Relaxed crystal structures

NaSe (P63/mmc), relaxed in r2SCAN:
{"group": "P6_3/mmc", "cell": {"a": 4.657, "c": 10.762}, "sites": [["Na", "2a", 0, 0, 0], ["Na", "2c", "1/3", "2/3", 0.25], ["Se", "4f", "1/3", "2/3", 0.6365]]}

Na3Sb (P63/mmc), relaxed in r2SCAN:
{"group": "P6_3/mmc", "cell": {"a": 5.328, "c": 9.481}, "sites": [["Sb", "2c", "1/3", "2/3", 0.25], ["Na", "2b", 0, 0, 0.25], ["Na", "4f", "1/3", "2/3", 0.5831]]}

Na2Te (P63/mmc), relaxed in r2SCAN:
{"group": "P6_3/mmc", "cell": {"a": 5.198, "c": 7.113}, "sites": [["Te", "2c", "1/3", "2/3", 0.25], ["Na", "2d", "1/3", "2/3", 0.75], ["Na", "2a", 0, 0, 0]]}

RbNaTe (P63/mmc), relaxed in r2SCAN:
{"group": "P6_3/mmc", "cell": {"a": 5.309, "c": 9.256}, "sites": [["Te", "2c", "1/3", "2/3", 0.25], ["Na", "2d", "1/3", "2/3", 0.75], ["Rb", "2a", 0, 0, 0]]}

Na3OI (P63/mmc), relaxed in r2SCAN:
{"group": "P6_3/mmc", "cell": {"a": 6.856, "c": 6.195}, "sites": [["O", "2a", 0, 0, 0], ["I", "2d", "1/3", "2/3", 0.75], ["Na", "6h", 0.135, 0.27, 0.25]]}

Na2LiSb (P63/mmc), relaxed in r2SCAN:
{"group": "P6_3/mmc", "cell": {"a": 4.974, "c": 9.595}, "sites": [["Sb", "2c", "1/3", "2/3", 0.25], ["Li", "2b", 0, 0, 0.25], ["Na", "4f", "1/3", "2/3", 0.5865]]}

K2NaSb (P63/mmc), relaxed in r2SCAN:
{"group": "P6_3/mmc", "cell": {"a": 5.617, "c": 10.997}, "sites": [["Sb", "2c", "1/3", "2/3", 0.25], ["Na", "2b", 0, 0, 0.25], ["K", "4f", "1/3", "2/3", 0.586]]}

NaAuTe (P63/mmc), relaxed in r2SCAN:
{"group": "P6_3/mmc", "cell": {"a": 4.664, "c": 8.484}, "sites": [["Te", "2c", "1/3", "2/3", 0.25], ["Au", "2d", "1/3", "2/3", 0.75], ["Na", "2a", 0, 0, 0]]}
